Relaxed structures: Cs4F2ICl

In Cs4F2ICl, one Cl atom in 4 was replaced by S, Se or Te. All runs used one cell of 32 atoms, in which the atoms and the lattice relaxed.

Se substituting for Cl in Cs4F2ICl (P4/m), 1 in 4, spin-polarized, relaxed in PBEsol (Quantum ESPRESSO):
{"group": "I4/m", "cell": {"a": 11.909, "c": 16.041}, "sites": [["Cl", "2b", 0, 0, 0.5], ["Cl", "4e", 0, 0, 0.2386], ["Cs", "16i", 0.0777, 0.2351, 0.3742], ["Cs", "16i", 0.0879, 0.243, 0.124], ["F", "8f", 0.25, 0.25, 0.25], ["F", "8h", 0.2325, 0.7576, 0.5], ["I", "4c", 0, 0.5, 0], ["I", "4d", 0, 0.5, 0.25], ["Se", "2a", 0, 0, 0]]}

Te substituting for Cl in Cs4F2ICl (P4/m), 1 in 4, spin-polarized, relaxed in PBEsol (Quantum ESPRESSO):
{"group": "I4/m", "cell": {"a": 12.025, "c": 16.077}, "sites": [["Cl", "2b", 0, 0, 0.5], ["Cl", "4e", 0, 0, 0.2353], ["Cs", "16i", 0.0777, 0.2341, 0.3744], ["Cs", "16i", 0.0917, 0.2494, 0.1248], ["F", "8f", 0.25, 0.25, 0.25], ["F", "8h", 0.2237, 0.7601, 0.5], ["I", "4c", 0, 0.5, 0], ["I", "4d", 0, 0.5, 0.25], ["Te", "2a", 0, 0, 0]]}
